Relaxed surfaces of AsS3GeF (C2/m)

Miller indices refer to the conventional cell with roughly a = 6.0 Å, b = 10.6 Å, c = 16.6 Å, beta = 86.1°. A slab's termination, or an adsorbate's site, needn't be the most stable one. Unless it was free, the lattice is the bulk crystal's, which may come from another functional.

A (001) slab (8 As, 8 F, 8 Ge and 24 S atoms), relaxed in r2SCAN+rVV10 with the first 24 atoms held:
48
Lattice="6.0229 0 0 3.0115 5.3128 0 0 0 46.304" pbc="T T F"
As 1.897 1.708 16.037
As 4.908 3.605 16.037
S 5.973 1.963 17.151
S 2.962 3.35 17.151
S 2.632 0 17.305
S 4.965 0 20.062
S 1.919 1.719 20.45
S 4.931 3.594 20.45
Ge 4.028 1.706 21.098
Ge 7.04 3.607 21.098
F 4.102 1.399 22.786
F 7.114 3.914 22.786
F 0.801 1.399 23.518
F 3.813 3.914 23.518
Ge 6.898 1.706 25.206
Ge 3.887 3.607 25.206
S 2.985 1.719 25.854
S 5.996 3.594 25.854
S 5.961 0 26.242
S 2.271 0 28.999
S 4.953 1.963 29.153
S 1.942 3.35 29.153
As 3.007 1.708 30.267
As 6.018 3.605 30.267
F 1.994 1.598 6.562
F 5.005 3.714 6.562
Ge 2.091 1.733 8.268
Ge 5.102 3.58 8.268
S 4.184 1.709 8.97
S 7.196 3.604 8.97
S 1.115 0 9.232
S 3.422 0 12.201
S 6.124 1.946 12.378
S 3.113 3.367 12.378
As 4.164 1.702 13.495
As 7.175 3.611 13.495
As 6.763 1.702 32.809
As 3.751 3.611 32.809
S 4.802 1.946 33.926
S 7.814 3.367 33.926
S 1.482 0 34.103
S 3.788 0 37.072
S 6.742 1.709 37.334
S 3.731 3.604 37.334
Ge 2.813 1.733 38.036
Ge 5.824 3.58 38.036
F 2.91 1.598 39.742
F 5.921 3.714 39.742
